Relaxed point defects in Ga3PSe2 (R3m)

Each is one defect in a periodic cell, named by the atoms that it adds and removes. Nearby atoms may have rearranged, and its site needn't be the most stable one. Unless it was free, the lattice is the bulk crystal's, which may come from another functional.

One Ga vacancy (Ga23P8Se16, charge +1), relaxed in r2SCAN+rVV10:
47
Lattice="1.8989 -9.8672 0 -9.4947 -3.2891 0 0 -4.3854 -11.1047" pbc="T T T"
P -7.774 -13.052 -10.92
P -5.781 -16.407 -10.717
P -3.88 -13.108 -10.75
P -0.058 -13.072 -10.678
P -5.804 -9.856 -10.644
P -2.004 -9.869 -10.639
P -3.873 -6.536 -10.64
P -0.057 -6.5 -10.625
Ga -7.721 -13.095 -8.571
Ga -3.856 -13.125 -8.438
Ga -0.054 -13.13 -8.373
Ga -7.677 -6.571 -8.401
Ga -5.774 -9.86 -8.328
Ga -1.963 -9.873 -8.33
Ga -3.861 -6.564 -8.324
Ga -0.051 -6.555 -8.313
Se -5.818 -14.188 -7.424
Se -7.663 -11 -7.257
Se -3.861 -10.972 -7.251
Se -0.019 -10.932 -7.295
Se -3.867 -4.343 -7.276
Se -1.96 -7.673 -7.237
Se -5.78 -7.649 -7.249
Se -0.069 -4.356 -7.238
Se -7.507 -6.57 -4.088
Se 0.078 -6.59 -4.051
Se -7.494 -13.244 -3.964
Se -5.598 -9.893 -4.003
Se -3.65 -6.584 -3.956
Se -3.572 -13.192 -3.918
Se -1.726 -10.017 -3.913
Ga -7.583 -10.955 -2.955
Ga -5.69 -7.637 -2.966
Ga -1.689 -7.717 -2.933
Ga -7.441 -4.504 -2.918
Se -1.208 -3.677 -2.859
Ga -3.705 -10.994 -2.847
Ga 0.212 -11.038 -2.701
Ga -3.629 -4.491 -2.698
Ga -7.66 -10.924 -0.509
Ga -1.954 -7.653 -0.476
Ga -5.773 -7.619 -0.514
Ga -7.647 -4.353 -0.46
Ga -0.291 -4.222 -0.495
Ga -3.867 -10.934 -0.41
Ga -3.908 -4.367 -0.266
Ga -1.965 -1.022 -0.272

One Ga vacancy (Ga23P8Se16, charge -1), relaxed in r2SCAN+rVV10:
47
Lattice="1.8989 -9.8672 0 -9.4947 -3.2891 0 0 -4.3854 -11.1047" pbc="T T T"
P -0.009 -6.796 -10.977
P -7.547 -13.235 -10.66
P -1.975 -9.961 -10.67
P -5.697 -9.892 -10.697
P -3.801 -6.602 -10.675
P -5.648 -16.574 -10.586
P -3.877 -13.248 -10.57
P 0.003 -13.229 -10.633
Ga 0 -6.723 -8.638
Ga -7.61 -13.212 -8.361
Ga -5.695 -9.899 -8.396
Ga -1.908 -9.927 -8.374
Ga -3.81 -6.628 -8.373
Ga -3.851 -13.238 -8.275
Ga -0.013 -13.244 -8.339
Ga -7.566 -6.665 -8.292
Se 0 -4.582 -7.364
Se -7.63 -10.992 -7.327
Se -0.009 -11.027 -7.254
Se -1.851 -7.714 -7.33
Se -5.761 -14.332 -7.179
Se -3.813 -11.003 -7.244
Se -5.655 -7.751 -7.19
Se -3.811 -4.46 -7.208
Se -3.774 -12.964 -4.049
Se -7.657 -12.941 -3.983
Se -5.752 -9.736 -3.971
Se -1.907 -9.615 -4.004
Se -7.578 -6.426 -4
Se -3.73 -6.449 -3.982
Se -1.871 -3.144 -4.011
Ga -7.56 -4.275 -2.972
Ga -0.047 -10.893 -2.946
Ga -3.793 -10.804 -2.875
Ga -5.738 -7.478 -2.909
Se 0.001 -5.941 -2.9
Ga -3.719 -4.196 -2.94
Ga -7.551 -10.84 -2.676
Ga -1.95 -7.521 -2.676
Ga -0.016 -4.771 -0.572
Ga -5.673 -7.692 -0.461
Ga -7.586 -4.442 -0.534
Ga -3.819 -4.387 -0.492
Ga -1.92 -1.135 -0.511
Ga -3.823 -11.01 -0.421
Ga -7.512 -11.075 -0.288
Ga -1.985 -7.808 -0.301

One Ga vacancy (Ga23P8Se16, charge -3), relaxed in r2SCAN+rVV10:
47
Lattice="1.8989 -9.8672 0 -9.4947 -3.2891 0 0 -4.3854 -11.1047" pbc="T T T"
P -7.598 -13.165 -10.676
P -3.786 -13.152 -10.653
P -5.693 -9.867 -10.683
P -1.897 -9.883 -10.657
P -3.792 -6.572 -10.677
P -0.02 -6.572 -10.651
P -5.717 -16.439 -10.647
P -0.011 -13.162 -10.412
Ga -7.683 -13.217 -8.355
Ga -5.677 -9.891 -8.376
Ga -3.798 -6.495 -8.357
Ga -3.729 -13.26 -8.334
Ga -1.789 -9.9 -8.335
Ga -7.68 -6.661 -8.323
Ga 0.023 -6.484 -8.325
Se -5.724 -14.282 -7.31
Se -7.56 -10.991 -7.308
Se -3.773 -10.997 -7.316
Se 0.011 -10.979 -7.272
Se -5.672 -7.711 -7.312
Se -1.893 -7.658 -7.314
Se -3.801 -4.419 -7.262
Se -0.005 -4.397 -7.246
Se -7.585 -13.131 -4.012
Se -3.801 -13.129 -4.004
Se -5.697 -9.853 -4.002
Se -1.897 -9.846 -4.003
Se -3.794 -6.556 -4.007
Se 0.005 -6.562 -4.002
Se -7.589 -6.55 -4.007
Se -1.892 -3.262 -4.014
Ga -3.78 -4.362 -2.851
Ga -7.593 -10.953 -2.793
Ga -3.786 -10.937 -2.829
Ga 0.016 -10.939 -2.81
Ga -5.682 -7.659 -2.845
Ga -1.888 -7.658 -2.802
Ga -7.594 -4.36 -2.833
Ga 0.005 -4.37 -2.844
Ga -7.716 -11.029 -0.353
Ga -3.814 -10.965 -0.389
Ga -5.688 -7.691 -0.403
Ga -1.791 -7.739 -0.364
Ga -7.615 -4.378 -0.388
Ga -3.776 -4.382 -0.407
Ga -0.005 -4.376 -0.398
Ga -1.902 -0.967 -0.367

One Ga vacancy (Ga23P8Se16, charge +2, atomic moments summing to 0.6 μB), relaxed in r2SCAN+rVV10:
47
Lattice="1.8989 -9.8672 0 -9.4947 -3.2891 0 0 -4.3854 -11.1047" pbc="T T T"
P -7.775 -13.05 -10.925
P -5.781 -16.401 -10.752
P -3.878 -13.108 -10.747
P -0.056 -13.074 -10.696
P -5.802 -9.853 -10.661
P -2.001 -9.863 -10.633
P -3.871 -6.539 -10.64
P -0.059 -6.5 -10.625
Ga -7.724 -13.096 -8.572
Ga -3.858 -13.123 -8.431
Ga -0.052 -13.128 -8.38
Ga -7.682 -6.56 -8.431
Ga -5.769 -9.857 -8.331
Ga -1.957 -9.862 -8.32
Ga -3.864 -6.556 -8.315
Ga -0.05 -6.555 -8.31
Se -5.821 -14.193 -7.434
Se -7.657 -11 -7.275
Se -3.859 -10.966 -7.257
Se -0.018 -10.935 -7.298
Se -5.798 -7.64 -7.27
Se -3.864 -4.335 -7.282
Se -0.061 -4.347 -7.259
Se -1.96 -7.663 -7.231
Se -7.518 -6.614 -4.051
Se -7.5 -13.259 -3.98
Se -5.59 -9.897 -4.013
Se -3.651 -6.578 -3.968
Se 0.077 -6.591 -4.046
Se -3.578 -13.2 -3.892
Se -1.726 -10.004 -3.91
Ga -7.561 -10.974 -2.97
Ga -5.657 -7.659 -2.955
Ga -1.714 -7.703 -2.911
Ga -7.461 -4.514 -2.915
Se -1.21 -3.685 -2.852
Ga -3.707 -10.989 -2.841
Ga 0.201 -11.035 -2.705
Ga -3.626 -4.492 -2.699
Ga -7.666 -10.913 -0.51
Ga -5.769 -7.622 -0.5
Ga -0.289 -4.222 -0.486
Ga -3.856 -10.928 -0.401
Ga -1.956 -7.645 -0.449
Ga -7.653 -4.356 -0.446
Ga -3.902 -4.366 -0.252
Ga -1.964 -1.029 -0.261

One Ga vacancy (Ga23P8Se16, charge -2, atomic moments summing to 0.6 μB), relaxed in r2SCAN+rVV10:
47
Lattice="1.8989 -9.8672 0 -9.4947 -3.2891 0 0 -4.3854 -11.1047" pbc="T T T"
P -3.814 -13.153 -10.654
P -7.585 -13.136 -10.658
P -5.699 -9.865 -10.657
P -1.917 -9.852 -10.675
P -3.806 -6.586 -10.653
P -5.695 -16.443 -10.633
P -0.012 -13.131 -10.561
P -0.002 -6.583 -10.637
Ga -1.809 -9.897 -8.351
Ga -7.661 -13.2 -8.337
Ga -3.737 -13.245 -8.33
Ga -5.679 -9.891 -8.346
Ga -7.667 -6.647 -8.306
Ga -3.802 -6.524 -8.329
Ga 0.016 -6.501 -8.308
Se 0.008 -11.11 -7.454
Se -3.735 -4.381 -7.365
Se -5.709 -14.273 -7.282
Se -7.573 -10.991 -7.271
Se -3.77 -10.99 -7.295
Se -5.68 -7.708 -7.273
Se -1.888 -7.686 -7.285
Se -0.043 -4.374 -7.308
Se -7.595 -13.136 -3.973
Se -3.802 -13.137 -4.033
Se -5.707 -9.859 -3.976
Se -1.889 -9.855 -3.985
Se -7.584 -6.552 -4.023
Se -3.773 -6.566 -4
Se 0.006 -6.563 -3.975
Se -1.896 -3.245 -3.983
Ga -3.801 -4.364 -2.855
Ga -7.602 -10.956 -2.792
Ga -3.792 -10.964 -2.83
Ga 0.01 -10.928 -2.793
Ga -1.881 -7.67 -2.812
Ga -5.683 -7.647 -2.847
Ga -7.573 -4.375 -2.832
Ga 0.018 -4.353 -2.839
Ga -3.804 -10.964 -0.389
Ga -5.695 -7.669 -0.413
Ga -1.87 -7.692 -0.355
Ga -7.606 -4.379 -0.386
Ga -3.808 -4.376 -0.419
Ga 0.001 -4.381 -0.398
Ga -7.636 -10.975 -0.332
Ga -1.903 -1.036 -0.32

One P vacancy (Ga24P7Se16, charge +1), relaxed in r2SCAN+rVV10:
47
Lattice="1.8989 -9.8672 0 -9.4947 -3.2891 0 0 -4.3854 -11.1047" pbc="T T T"
P -5.712 -16.449 -10.619
P -7.62 -13.153 -10.591
P -3.809 -13.182 -10.6
P -5.705 -9.863 -10.589
P -1.887 -9.869 -10.606
P -3.798 -6.555 -10.595
P -0.018 -6.554 -10.624
Ga 0.021 -13.214 -9.033
Ga -7.606 -13.174 -8.278
Ga -3.778 -13.186 -8.284
Ga -5.7 -9.882 -8.281
Ga -1.883 -9.901 -8.291
Ga -7.606 -6.59 -8.307
Ga -3.807 -6.58 -8.282
Ga -0.002 -6.581 -8.313
Se 0.009 -11.169 -7.431
Se -3.644 -4.323 -7.408
Se -0.12 -4.329 -7.409
Se -5.681 -14.27 -7.195
Se -7.614 -10.977 -7.191
Se -3.794 -10.988 -7.198
Se -5.709 -7.679 -7.191
Se -1.891 -7.708 -7.209
Se -7.591 -13.15 -4.003
Se -3.782 -13.153 -4.01
Se -1.894 -9.864 -4.025
Se -7.589 -6.568 -4.004
Se 0 -6.546 -4.011
Se -5.72 -9.869 -3.93
Se -3.774 -6.568 -3.948
Se -1.893 -3.218 -3.907
Ga -7.649 -10.986 -2.868
Ga -1.845 -7.697 -2.9
Ga -3.783 -10.977 -2.84
Ga 0.007 -10.862 -2.821
Ga -5.699 -7.654 -2.824
Ga -7.566 -4.383 -2.836
Ga -3.795 -4.362 -2.817
Ga 0.024 -4.356 -2.825
Ga -2.023 -7.622 -0.452
Ga -3.794 -10.969 -0.402
Ga -7.546 -10.924 -0.411
Ga -5.691 -7.664 -0.394
Ga -7.592 -4.39 -0.389
Ga -3.801 -4.392 -0.389
Ga -0.007 -4.382 -0.396
Ga -1.909 -1.032 -0.341

One P vacancy (Ga24P7Se16, charge -1), relaxed in r2SCAN+rVV10:
47
Lattice="1.8989 -9.8672 0 -9.4947 -3.2891 0 0 -4.3854 -11.1047" pbc="T T T"
Ga -1.952 -5.262 -11.093
P -5.968 -16.35 -10.694
P -7.52 -13.129 -10.722
P -3.544 -13.102 -10.697
P -1.874 -9.831 -10.713
P -5.724 -9.854 -10.612
P -3.9 -6.574 -10.577
P -0.016 -6.552 -10.579
Ga 0.004 -13.634 -8.929
Ga -7.585 -13.284 -8.435
Ga -3.73 -13.245 -8.393
Ga -1.86 -9.977 -8.424
Ga -7.671 -6.652 -8.39
Ga -5.703 -9.977 -8.312
Ga -3.865 -6.69 -8.273
Ga 0.05 -6.671 -8.276
Se 0.026 -11.328 -7.629
Se -5.663 -14.312 -7.292
Se -3.759 -11.048 -7.258
Se -1.887 -7.813 -7.251
Se -3.749 -4.479 -7.272
Se -0.038 -4.464 -7.267
Se -7.581 -11.145 -7.206
Se -5.785 -7.78 -7.222
Se -0.006 -6.439 -4.096
Se -3.823 -13.086 -3.999
Se -5.69 -9.796 -3.987
Se -7.573 -6.497 -3.989
Se -3.771 -6.462 -4.041
Se -7.646 -13.103 -3.909
Se -1.879 -9.819 -3.911
Se -1.909 -3.08 -3.758
Ga -7.641 -10.857 -2.864
Ga -5.637 -7.586 -2.865
Ga -1.867 -7.56 -2.859
Ga -3.809 -10.915 -2.806
Ga -7.592 -4.326 -2.802
Ga -3.832 -4.309 -2.81
Ga 0.034 -4.311 -2.82
Ga -0.013 -10.736 -2.536
Ga -1.365 -7.62 -0.45
Ga 1.382 -7.6 -0.451
Ga -3.907 -10.928 -0.361
Ga -5.53 -7.651 -0.424
Ga -3.819 -4.373 -0.382
Ga -7.631 -4.328 -0.355
Ga 0.047 -4.321 -0.383

One P vacancy (Ga24P7Se16, charge -3), loosely relaxed in r2SCAN+rVV10:
47
Lattice="1.8989 -9.8672 0 -9.4947 -3.2891 0 0 -4.3854 -11.1047" pbc="T T T"
P -5.779 -16.407 -10.706
P -7.605 -13.288 -10.747
P -3.745 -13.1 -10.668
P -5.672 -9.883 -10.653
P -1.928 -9.78 -10.677
P 0.082 -6.61 -10.616
P -3.754 -6.472 -10.643
Ga -0.39 -13.338 -9.279
Ga -7.663 -13.262 -8.45
Ga -3.822 -13.271 -8.368
Ga -5.707 -9.938 -8.35
Ga -1.865 -9.881 -8.384
Ga -7.683 -6.677 -8.403
Ga -3.845 -6.588 -8.342
Ga 0.04 -6.56 -8.315
Se -0.027 -11.193 -7.53
Se -5.765 -14.327 -7.298
Se -7.587 -11.087 -7.266
Se -3.784 -11.022 -7.291
Se -5.736 -7.755 -7.276
Se -1.891 -7.699 -7.258
Se -0.081 -4.39 -7.343
Se -3.898 -4.476 -7.207
Se -7.583 -13.125 -3.974
Se -3.788 -13.089 -3.984
Se -5.625 -9.795 -4.018
Se -7.574 -6.528 -3.995
Se 0.007 -6.528 -3.984
Se -1.833 -9.798 -3.869
Se -3.745 -6.517 -3.928
Se -1.888 -3.174 -3.878
Ga -7.542 -10.901 -2.793
Ga -3.764 -10.899 -2.787
Ga -5.66 -7.624 -2.835
Ga 0.025 -4.353 -2.821
Ga -7.579 -4.34 -2.814
Ga -3.792 -4.32 -2.81
Ga 0.067 -10.839 -2.596
Ga -1.818 -7.612 -2.626
Ga 1.457 -7.953 -0.4
Ga -5.688 -7.72 -0.402
Ga -7.554 -4.364 -0.361
Ga 0.03 -4.382 -0.383
Ga -3.805 -4.287 -0.379
Ga -3.822 -10.926 -0.344
Ga -1.525 -7.665 -0.134
Ga -1.663 -0.732 -0.082

One P vacancy (Ga24P7Se16, charge -2, atomic moments summing to 0.6 μB), loosely relaxed in r2SCAN+rVV10:
47
Lattice="1.8989 -9.8672 0 -9.4947 -3.2891 0 0 -4.3854 -11.1047" pbc="T T T"
P -7.608 -13.169 -10.676
P -3.91 -13.122 -10.677
P -1.996 -9.786 -10.696
P -5.669 -16.457 -10.574
P -5.714 -9.858 -10.596
P 0.025 -6.603 -10.572
P -3.791 -6.546 -10.64
Ga -0.217 -12.994 -9.884
Ga -7.576 -13.222 -8.379
Ga -3.77 -13.243 -8.379
Ga -1.847 -9.888 -8.399
Ga -5.661 -9.918 -8.283
Ga -7.621 -6.689 -8.26
Ga -3.767 -6.59 -8.338
Ga 0.071 -6.552 -8.259
Se 0.026 -11.297 -7.741
Se -3.566 -4.3 -7.647
Se -3.736 -11.023 -7.257
Se -5.667 -14.306 -7.234
Se -7.548 -11.073 -7.196
Se -5.627 -7.716 -7.195
Se -1.848 -7.728 -7.233
Se 0.032 -4.44 -7.205
Se -3.825 -13.119 -4.021
Se -3.76 -6.557 -3.95
Se -7.613 -6.527 -4.008
Se -7.619 -13.132 -3.935
Se -5.746 -9.857 -3.887
Se -1.878 -9.837 -3.898
Se -0.008 -6.565 -3.902
Se -1.914 -3.188 -3.864
Ga -3.796 -10.953 -2.792
Ga -5.706 -7.607 -2.841
Ga -7.591 -4.357 -2.799
Ga -3.84 -4.35 -2.832
Ga 0.009 -4.344 -2.795
Ga -7.641 -10.986 -2.678
Ga -1.876 -7.663 -2.677
Ga 0.02 -10.859 -2.623
Ga -3.809 -10.943 -0.353
Ga -5.762 -7.637 -0.424
Ga -0.027 -4.385 -0.363
Ga -3.872 -4.322 -0.415
Ga -7.603 -4.38 -0.34
Ga -7.694 -11.095 -0.199
Ga -1.907 -7.668 -0.226
Ga -1.822 -0.91 -0.125

One P vacancy (Ga24P7Se16, charge -4, atomic moments summing to 0.5 μB), loosely relaxed in r2SCAN+rVV10:
47
Lattice="1.8989 -9.8672 0 -9.4947 -3.2891 0 0 -4.3854 -11.1047" pbc="T T T"
P -7.574 -13.146 -10.651
P -5.649 -16.427 -10.62
P -3.845 -13.121 -10.63
P -5.716 -9.869 -10.632
P -1.958 -9.833 -10.643
P -3.804 -6.612 -10.638
P 0.011 -6.634 -10.604
Ga -0.025 -13.133 -10.288
Ga -3.765 -13.266 -8.327
Ga -7.668 -13.225 -8.343
Ga -5.686 -9.914 -8.329
Ga -1.814 -9.891 -8.337
Ga -7.657 -6.678 -8.31
Ga -3.813 -6.538 -8.327
Ga 0.034 -6.531 -8.29
Se -5.735 -14.307 -7.261
Se -3.77 -11.007 -7.277
Se -0.003 -11.037 -7.338
Se -1.895 -7.674 -7.256
Se -3.823 -4.43 -7.271
Se -0.006 -4.413 -7.254
Se -7.556 -11.022 -7.236
Se -5.676 -7.738 -7.246
Se -3.818 -13.095 -3.953
Se -5.641 -9.791 -3.997
Se -7.611 -6.531 -3.958
Se -3.83 -6.514 -4.043
Se -1.912 -3.295 -3.996
Se -7.61 -13.118 -3.907
Se -1.843 -9.823 -3.889
Se 0.015 -6.578 -3.889
Ga -3.772 -10.889 -2.786
Ga -5.663 -7.617 -2.834
Ga -3.796 -4.368 -2.836
Ga -0.023 -4.364 -2.799
Ga -7.604 -4.344 -2.78
Ga 0.032 -10.964 -2.651
Ga -7.535 -10.926 -2.683
Ga -1.93 -7.614 -2.686
Ga -5.72 -7.664 -0.388
Ga -3.835 -4.372 -0.388
Ga -0.008 -4.414 -0.358
Ga -3.768 -10.934 -0.347
Ga -7.622 -4.372 -0.337
Ga -7.657 -11.016 -0.229
Ga -1.839 -7.7 -0.239
Ga -1.883 -1.015 -0.188

One Se vacancy (Ga24P8Se15, charge +2), relaxed in r2SCAN+rVV10:
47
Lattice="1.8989 -9.8672 0 -9.4947 -3.2891 0 0 -4.3854 -11.1047" pbc="T T T"
P -5.704 -16.452 -10.665
P -7.581 -13.174 -10.653
P -3.809 -13.158 -10.669
P -0.004 -13.157 -10.703
P -5.722 -9.886 -10.642
P -1.915 -9.881 -10.644
P -3.827 -6.576 -10.645
P 0.007 -6.578 -10.639
Ga -3.796 -13.174 -8.357
Ga -0.004 -13.182 -8.387
Ga -7.601 -6.602 -8.354
Ga -7.587 -13.179 -8.34
Ga -5.712 -9.889 -8.326
Ga -1.907 -9.892 -8.328
Ga -3.808 -6.597 -8.329
Ga -0.004 -6.6 -8.322
Se -5.685 -14.281 -7.251
Se 0.004 -11.004 -7.267
Se -3.786 -4.399 -7.255
Se -0.015 -4.4 -7.254
Se -7.6 -10.996 -7.229
Se -3.801 -10.991 -7.242
Se -5.703 -7.696 -7.238
Se -1.906 -7.699 -7.238
Se -7.607 -13.141 -4.073
Se -3.806 -13.134 -4.064
Se -5.653 -9.851 -4.071
Se -1.882 -9.82 -4.054
Se -7.608 -6.551 -4.067
Se -3.784 -6.515 -4.079
Se 0.004 -6.531 -4.059
Ga -7.53 -10.926 -2.885
Ga -3.768 -10.944 -2.854
Ga -5.666 -7.687 -2.888
Ga -1.898 -7.596 -2.852
Ga -7.626 -4.375 -2.855
Ga 0 -10.577 -2.742
Ga 0.353 -4.554 -2.719
Ga -4.158 -4.545 -2.726
Ga -7.584 -10.971 -0.43
Ga -3.818 -10.958 -0.415
Ga -5.697 -7.678 -0.425
Ga -1.919 -7.679 -0.413
Ga -7.597 -4.381 -0.407
Ga -3.811 -4.382 -0.308
Ga -0.013 -4.388 -0.298
Ga -1.908 -1.14 -0.325

One Se vacancy (Ga24P8Se15, charge -2), loosely relaxed in r2SCAN+rVV10:
47
Lattice="1.8989 -9.8672 0 -9.4947 -3.2891 0 0 -4.3854 -11.1047" pbc="T T T"
P -5.726 -9.856 -10.657
P -3.82 -6.559 -10.651
P -5.769 -16.484 -10.625
P -7.631 -13.16 -10.648
P -3.851 -13.154 -10.634
P -0.064 -13.128 -10.619
P -1.934 -9.831 -10.64
P -0.009 -6.519 -10.645
Ga -3.816 -13.285 -8.317
Ga -7.588 -13.237 -8.326
Ga -5.631 -9.908 -8.332
Ga -1.809 -9.781 -8.326
Ga -7.937 -7.137 -8.33
Ga -3.747 -6.554 -8.329
Ga 0.365 -6.135 -8.34
Ga 0.406 -13.323 -8.231
Se -5.771 -14.545 -7.343
Se -3.728 -11.002 -7.278
Se -5.619 -7.731 -7.273
Se -1.697 -7.463 -7.343
Se -3.775 -4.381 -7.273
Se -7.479 -11.05 -7.247
Se -0.011 -10.941 -7.243
Se -7.611 -13.13 -4.031
Se -3.805 -13.112 -4.046
Se -5.716 -9.845 -3.995
Se -1.938 -9.829 -3.973
Se -7.633 -6.584 -4.049
Se -3.83 -6.544 -4.037
Se -0.03 -6.54 -3.975
Se -1.906 -3.259 -4.014
Ga -5.718 -7.646 -2.853
Ga -7.589 -4.378 -2.903
Ga -3.814 -4.358 -2.862
Ga -7.613 -10.951 -2.829
Ga -3.829 -10.955 -2.806
Ga -0.004 -10.929 -2.838
Ga -1.951 -7.628 -2.819
Ga -0.014 -4.347 -2.81
Ga -7.625 -4.372 -0.474
Ga -7.661 -10.987 -0.401
Ga -5.738 -7.666 -0.401
Ga -1.939 -7.659 -0.379
Ga -3.831 -4.363 -0.408
Ga -0.025 -4.339 -0.358
Ga -1.92 -1.04 -0.401
Ga -3.865 -10.978 -0.347

One Se vacancy (Ga24P8Se15, charge -4), relaxed in r2SCAN+rVV10:
47
Lattice="1.8989 -9.8672 0 -9.4947 -3.2891 0 0 -4.3854 -11.1047" pbc="T T T"
P -5.687 -16.426 -10.685
P -3.802 -13.16 -10.671
P -5.717 -9.862 -10.66
P -1.895 -9.871 -10.662
P -3.781 -6.572 -10.651
P -7.608 -13.17 -10.638
P 0.008 -13.162 -10.646
P -0.004 -6.515 -10.535
Ga 0.567 -13.471 -8.253
Ga -3.822 -13.272 -8.342
Ga -7.588 -13.19 -8.289
Ga -5.738 -9.886 -8.323
Ga -1.876 -9.879 -8.333
Ga -8.128 -6.878 -8.306
Ga -3.799 -6.623 -8.303
Ga -0.017 -5.904 -8.063
Se -5.704 -14.328 -7.278
Se -7.582 -11.011 -7.287
Se -3.8 -11.031 -7.329
Se -0.016 -11.008 -7.311
Se -5.727 -7.701 -7.333
Se -1.932 -7.747 -7.27
Se -3.799 -4.402 -7.337
Se -1.862 -9.835 -4.071
Se -7.584 -13.135 -4.027
Se -3.789 -13.132 -4.019
Se -5.675 -9.839 -4.028
Se -7.61 -6.572 -4.031
Se -3.823 -6.546 -4.038
Se -0.006 -6.524 -4.023
Se -1.882 -3.286 -4.028
Ga -7.584 -10.935 -2.851
Ga -3.742 -10.923 -2.855
Ga -1.909 -7.653 -2.858
Ga 0.013 -10.946 -2.843
Ga -5.699 -7.657 -2.845
Ga -7.59 -4.37 -2.834
Ga -3.788 -4.367 -2.842
Ga 0.012 -4.358 -2.786
Ga -7.604 -10.985 -0.43
Ga -3.793 -10.979 -0.421
Ga -5.716 -7.679 -0.391
Ga -1.868 -7.696 -0.409
Ga -7.645 -4.363 -0.402
Ga -3.802 -4.381 -0.389
Ga -1.863 -1.083 -0.408
Ga 0.008 -4.297 -0.326

One Se vacancy (Ga24P8Se15, charge -1, atomic moments summing to 0.6 μB), relaxed in r2SCAN+rVV10:
47
Lattice="1.8989 -9.8672 0 -9.4947 -3.2891 0 0 -4.3854 -11.1047" pbc="T T T"
P -5.714 -9.862 -10.661
P -3.806 -6.566 -10.653
P -5.737 -16.486 -10.634
P -7.614 -13.163 -10.642
P -3.83 -13.165 -10.633
P -0.02 -13.151 -10.644
P -1.914 -9.844 -10.635
P 0.011 -6.532 -10.648
Ga -3.817 -13.259 -8.319
Ga 0.221 -13.257 -8.293
Ga -7.593 -13.189 -8.326
Ga -5.653 -9.894 -8.342
Ga -1.836 -9.811 -8.323
Ga -7.928 -7.022 -8.332
Ga -3.782 -6.577 -8.336
Ga 0.232 -6.159 -8.34
Se -5.775 -14.479 -7.306
Se -7.55 -10.973 -7.256
Se -3.757 -10.997 -7.258
Se -5.689 -7.717 -7.269
Se -1.756 -7.51 -7.31
Se 0.009 -10.965 -7.227
Se -3.774 -4.405 -7.238
Se -7.602 -13.13 -4.032
Se -3.786 -13.126 -4.043
Se -5.702 -9.846 -4.009
Se -1.924 -9.833 -3.978
Se -7.617 -6.59 -4.04
Se -3.804 -6.558 -4.005
Se -0.018 -6.544 -3.966
Se -1.891 -3.27 -4.016
Ga 0.005 -10.939 -2.855
Ga -7.581 -4.38 -2.909
Ga -3.795 -4.363 -2.854
Ga -3.821 -10.961 -2.827
Ga -7.592 -10.948 -2.844
Ga -5.704 -7.658 -2.848
Ga -1.917 -7.648 -2.81
Ga -0.001 -4.348 -2.811
Ga -7.606 -4.378 -0.48
Ga -7.613 -10.979 -0.411
Ga -3.838 -10.981 -0.366
Ga -5.72 -7.673 -0.397
Ga -1.925 -7.666 -0.359
Ga -3.814 -4.372 -0.403
Ga -0.007 -4.355 -0.358
Ga -1.898 -1.077 -0.416

One Se vacancy (Ga24P8Se15, charge -3, atomic moments summing to 0.6 μB), relaxed in r2SCAN+rVV10:
47
Lattice="1.8989 -9.8672 0 -9.4947 -3.2891 0 0 -4.3854 -11.1047" pbc="T T T"
P -3.824 -13.154 -10.655
P -5.726 -9.858 -10.651
P -3.803 -6.566 -10.653
P -5.728 -16.452 -10.646
P -7.62 -13.158 -10.643
P -0.027 -13.146 -10.643
P -1.917 -9.853 -10.649
P -0.015 -6.507 -10.586
Ga 0.466 -13.45 -8.261
Ga -3.81 -13.27 -8.332
Ga -7.588 -13.202 -8.309
Ga -5.693 -9.9 -8.32
Ga -1.843 -9.854 -8.325
Ga -7.979 -7.006 -8.296
Ga -3.759 -6.601 -8.318
Ga 0.144 -5.953 -8.215
Se -5.722 -14.414 -7.316
Se -7.557 -11.016 -7.278
Se -3.771 -11.021 -7.291
Se 0.001 -11.019 -7.299
Se -5.639 -7.722 -7.284
Se -1.811 -7.639 -7.314
Se -3.786 -4.403 -7.303
Se -7.599 -13.133 -4.028
Se -3.799 -13.124 -4.029
Se -5.695 -9.839 -4.009
Se -1.903 -9.827 -4.031
Se -7.623 -6.575 -4.034
Se -3.825 -6.543 -4.043
Se -0.018 -6.526 -3.993
Se -1.9 -3.275 -4.023
Ga -7.592 -4.373 -2.861
Ga -7.598 -10.943 -2.841
Ga -3.782 -10.938 -2.833
Ga -0.002 -10.939 -2.849
Ga -5.705 -7.647 -2.848
Ga -1.931 -7.638 -2.842
Ga -3.804 -4.366 -2.849
Ga -0.006 -4.345 -2.792
Ga -7.629 -10.982 -0.414
Ga -3.832 -10.976 -0.384
Ga -5.726 -7.669 -0.395
Ga -1.904 -7.674 -0.4
Ga -7.639 -4.366 -0.43
Ga -3.82 -4.374 -0.395
Ga -1.896 -1.062 -0.416
Ga -0.012 -4.311 -0.334

One interstitial Ga atom (Ga25P8Se16, charge +3), loosely relaxed in r2SCAN+rVV10:
49
Lattice="1.8989 -9.8672 0 -9.4947 -3.2891 0 0 -4.3854 -11.1047" pbc="T T T"
P -7.614 -13.165 -10.697
P -3.813 -13.148 -10.7
P 0.002 -13.138 -10.705
P -1.896 -9.873 -10.736
P 0.012 -6.577 -10.654
P -5.716 -16.442 -10.633
P -5.696 -9.891 -10.635
P -3.812 -6.57 -10.636
Ga -3.823 -13.199 -8.414
Ga 0.019 -13.188 -8.42
Ga -7.534 -13.128 -8.377
Ga -1.878 -9.856 -8.441
Ga -5.768 -9.848 -8.31
Ga -3.81 -6.675 -8.33
Ga -7.623 -6.592 -8.323
Ga -0.006 -6.59 -8.334
Se -3.75 -10.994 -7.327
Se -0.024 -10.993 -7.313
Se -3.797 -4.383 -7.304
Se -5.685 -14.256 -7.235
Se -7.613 -10.989 -7.21
Se -5.72 -7.682 -7.197
Se -1.889 -7.727 -7.24
Se -0.039 -4.398 -7.23
Ga -1.875 -12.035 -5.442
Se -5.659 -9.853 -4.06
Se -7.568 -6.562 -4.055
Se 0.04 -6.57 -4.076
Se -3.795 -6.526 -4.054
Se -7.604 -13.156 -4.036
Se -3.756 -13.107 -3.914
Se -1.892 -9.903 -3.906
Se -1.955 -3.242 -3.865
Ga -7.547 -10.954 -2.885
Ga -5.666 -7.671 -2.886
Ga -1.874 -7.529 -2.885
Ga -7.676 -4.431 -2.851
Ga 0.119 -4.434 -2.899
Ga -3.864 -10.902 -2.753
Ga -3.825 -4.441 -2.751
Ga 0.069 -10.89 -2.738
Ga -7.582 -10.967 -0.443
Ga -5.715 -7.679 -0.429
Ga -1.906 -7.701 -0.432
Ga -7.572 -4.371 -0.353
Ga -0.007 -4.363 -0.408
Ga -3.824 -10.968 -0.337
Ga -3.823 -4.383 -0.323
Ga -1.895 -1.094 -0.323
